Relaxed surfaces of Sc2Re3Al (P63/mmc)

Miller indices refer to the conventional cell with roughly a = 5.3 Å, c = 8.4 Å. A slab's termination, or an adsorbate's site, needn't be the most stable one. Unless it was free, the lattice is the bulk crystal's, which may come from another functional.

A (0001) slab (4 Al, 12 Re and 8 Sc atoms), relaxed in r2SCAN with the first 12 atoms held:
24
Lattice="5.2201 0 0 -2.61 4.5207 0 0 0 31.6534" pbc="T T F"
Al 0 0 11.782
Sc 2.61 1.507 12.358
Re 0 1.544 13.948
Re -1.273 3.749 13.948
Re 1.273 3.749 13.948
Sc 2.61 1.507 15.539
Al 0 0 16.115
Sc 0 3.014 16.69
Re 1.337 0.772 18.281
Re 3.883 0.772 18.281
Re 2.61 2.977 18.281
Sc 0 3.014 19.871
Al 0 0 7.462
Sc 0 3.014 8.095
Re 1.32 0.762 9.616
Re 3.9 0.762 9.616
Re 2.61 2.996 9.616
Sc 0 3.014 11.22
Al 0 0 20.458
Sc 2.61 1.507 21.016
Re 0 1.524 22.612
Re -1.29 3.759 22.612
Re 1.29 3.759 22.612
Sc 2.61 1.507 24.011

A (0001) slab (8 Al, 24 Re and 16 Sc atoms), relaxed in r2SCAN:
48
Lattice="5.2201 0 0 0 9.0414 0 0 0 32.2291" pbc="T T F"
Al 0 0.002 7.432
Sc 2.61 7.536 8.139
Sc 0 3.012 8.179
Re 1.321 0.783 9.607
Re 3.899 0.783 9.607
Re 1.291 5.276 9.626
Re 3.929 5.276 9.626
Re 0 7.508 9.585
Re 2.61 3.006 9.651
Sc 0 3.053 11.221
Sc 2.61 7.516 11.206
Al 2.61 4.529 11.784
Al 0 9.035 11.775
Sc 2.61 1.529 12.344
Sc 0 6.021 12.354
Re 0 1.549 13.941
Re 1.339 8.272 13.937
Re 3.881 8.272 13.937
Re 1.274 3.755 13.963
Re 3.946 3.755 13.963
Re 2.61 6.063 13.959
Sc 2.61 1.509 15.531
Sc 0 6.027 15.543
Al 2.61 4.525 16.129
Al 0 9.037 16.1
Sc 0 3.012 16.698
Sc 2.61 7.535 16.686
Re 1.336 0.766 18.266
Re 3.884 0.766 18.266
Re 2.61 2.971 18.288
Re 1.271 5.29 18.292
Re 3.949 5.29 18.292
Re 0 7.499 18.27
Sc 0 2.992 19.885
Sc 2.61 7.541 19.876
Al 0 9.033 20.445
Al 2.61 4.527 20.454
Sc 2.61 1.467 21.008
Sc 0 6.046 21.023
Re 0 1.515 22.578
Re 1.289 3.737 22.622
Re 3.931 3.737 22.622
Re 2.61 6.054 22.644
Re 1.319 8.286 22.603
Re 3.901 8.286 22.603
Sc 2.61 1.509 24.05
Sc 0 6.026 24.09
Al 2.61 4.518 24.797

A (10-12) slab (8 Al, 24 Re and 16 Sc atoms), relaxed in r2SCAN:
48
Lattice="5.2201 0 0 0 12.5229 0 0 0 27.2002" pbc="T T F"
Sc 0 3.359 7.698
Re 1.311 0.721 8
Re 3.909 0.721 8
Sc 2.61 10.669 8.294
Re 0 6.33 8.595
Al 0 8.956 8.854
Al 2.61 2.681 9.011
Re 0 11.62 9.399
Sc 2.61 7.5 9.537
Re 1.312 4.788 9.94
Re 3.908 4.788 9.94
Sc 0 2.049 10.411
Sc 2.61 0.194 10.608
Re 1.343 9.948 10.958
Re 3.877 9.948 10.958
Sc 0 7.234 11.361
Re 2.61 3.113 11.609
Al 2.61 5.736 12.041
Al 0 11.964 12.06
Re 2.61 8.356 12.489
Sc 0 4.248 12.659
Re 1.332 1.508 13.089
Re 3.888 1.508 13.089
Sc 2.61 11.301 13.511
Sc 0 9.415 13.689
Re 1.278 6.685 14.111
Re 3.942 6.685 14.111
Sc 2.61 3.946 14.541
Re 0 12.36 14.711
Al 2.61 8.752 15.141
Al 0 2.457 15.159
Re 0 5.081 15.591
Sc 2.61 0.959 15.839
Re 1.267 10.768 16.242
Re 3.953 10.768 16.242
Sc 0 7.999 16.592
Sc 2.61 6.144 16.789
Re 1.298 3.405 17.26
Re 3.922 3.405 17.26
Sc 0 0.694 17.663
Re 2.61 9.096 17.801
Al 0 5.512 18.189
Al 2.61 11.76 18.347
Re 2.61 1.863 18.605
Sc 0 10.047 18.906
Re 1.299 7.472 19.2
Re 3.921 7.472 19.2
Sc 2.61 4.834 19.502

A (10-13) slab (10 Al, 30 Re and 20 Sc atoms), relaxed in r2SCAN with the first 18 atoms held:
60
Lattice="5.2201 0 0 2.61 16.0937 0 0 0 26.8465" pbc="T T F"
Re 3.883 14.101 11.294
Re 6.557 14.101 11.294
Sc 2.61 0.753 11.427
Re 5.22 4.8 12.095
Al 2.61 8.474 12.318
Re 5.22 12.149 12.541
Sc 5.22 0.103 13.209
Re 1.337 2.848 13.342
Re 3.883 2.848 13.342
Sc 2.61 5.625 13.455
Al 5.22 14.616 13.535
Sc 5.22 7.515 13.614
Re 3.947 10.291 13.727
Re 6.493 10.291 13.727
Sc 2.61 13.037 13.861
Re 2.61 0.99 14.529
Al 5.22 4.665 14.752
Re 2.61 8.339 14.974
Al 2.61 16.019 7.503
Re 2.61 3.6 7.888
Sc 5.22 7.858 8.401
Al 2.61 6.076 8.643
Re 3.934 10.44 8.592
Re 6.506 10.44 8.592
Sc 2.61 13.138 8.691
Sc 5.22 15.25 8.815
Re 1.292 1.796 8.888
Re 3.928 1.796 8.888
Sc 5.22 4.517 9.028
Re 2.61 8.613 9.67
Al 5.22 12.273 9.883
Re 2.61 15.964 10.131
Sc 2.61 3.924 10.745
Re 1.267 6.665 10.885
Re 3.953 6.665 10.885
Sc 5.22 9.483 11.032
Al 5.22 2.33 11.122
Sc 2.61 11.318 11.178
Sc 5.22 12.364 15.642
Re 3.88 15.141 15.809
Re 6.56 15.141 15.809
Sc 5.22 1.835 15.876
Al 2.61 10.823 15.944
Sc 2.61 3.667 16.029
Re 1.341 6.489 16.193
Re 3.879 6.489 16.193
Sc 5.22 9.245 16.297
Re 2.61 13.292 17.04
Al 2.61 0.88 17.191
Re 5.22 4.541 17.399
Sc 2.61 8.678 18.033
Re 3.919 11.337 18.107
Re 6.521 11.337 18.107
Sc 5.22 13.974 18.222
Sc 5.22 0.081 18.333
Al 5.22 7.115 18.425
Re 1.32 2.709 18.477
Re 3.9 2.709 18.477
Sc 2.61 5.296 18.661
Re 5.22 9.596 19.199
